Relaxed surfaces of SiFe2Ge2 (P4/mmm)

Miller indices refer to the conventional cell with roughly a = 2.8 Å, c = 8.0 Å. A slab's termination, or an adsorbate's site, needn't be the most stable one. Unless it was free, the lattice is the bulk crystal's, which may come from another functional.

A (001) slab (4 Fe, 4 Ge and 2 Si atoms), relaxed in r2SCAN:
10
Lattice="2.768 0 0 0 2.768 0 0 0 27.953" pbc="T T F"
Ge 0 0 6.944
Fe 1.384 1.384 8.615
Si 0 0 9.888
Fe 1.384 1.384 11.322
Ge 0 0 12.74
Ge 0 0 15.213
Fe 1.384 1.384 16.631
Si 0 0 18.065
Fe 1.384 1.384 19.338
Ge 0 0 21.009

A (001) slab with H added as an adsorbate (20 Fe, 20 Ge, 1 H and 10 Si atoms), relaxed in r2SCAN with the first 25 atoms held:
51
Lattice="2.768 5.5361 0 -5.5361 2.768 0 0 0 27.953" pbc="T T F"
Ge 0 0 5.694
Ge -2.768 2.768 5.694
Ge 0 2.768 5.694
Ge -2.768 5.536 5.694
Ge 0 5.536 5.694
Fe -1.384 1.384 7.365
Fe -4.152 4.152 7.365
Fe -1.384 4.152 7.365
Fe 1.384 4.152 7.365
Fe -1.384 6.92 7.365
Si 0 0 8.638
Si -2.768 2.768 8.638
Si 0 2.768 8.638
Si -2.768 5.536 8.638
Si 0 5.536 8.638
Fe -1.384 1.384 10.072
Fe -4.152 4.152 10.072
Fe -1.384 4.152 10.072
Fe 1.384 4.152 10.072
Fe -1.384 6.92 10.072
Ge 0 0 11.49
Ge -2.768 2.768 11.49
Ge 0 2.768 11.49
Ge -2.768 5.536 11.49
Ge 0 5.536 11.49
Ge -0.001 0 13.964
Ge -2.767 2.768 13.964
Ge 0 2.767 13.964
Ge -2.768 5.536 13.962
Ge 0 5.537 13.964
Fe -1.384 1.384 15.384
Fe -4.152 4.147 15.384
Fe -1.379 4.152 15.384
Fe 1.379 4.152 15.384
Fe -1.384 6.925 15.384
Si -5.532 2.766 16.825
Si -2.772 2.77 16.825
Si 0.002 2.772 16.825
Si -2.768 5.536 16.771
Si -0.002 5.532 16.825
Fe -1.384 1.384 18.088
Fe 1.401 4.143 18.106
Fe -4.143 4.169 18.106
Fe -1.401 4.161 18.106
Fe -1.393 6.903 18.106
Ge -2.768 5.536 19.586
Ge 0.026 0.052 19.754
Ge -2.794 2.717 19.754
Ge -0.052 2.794 19.754
Ge 0.052 5.51 19.754
H -2.768 5.536 21.123
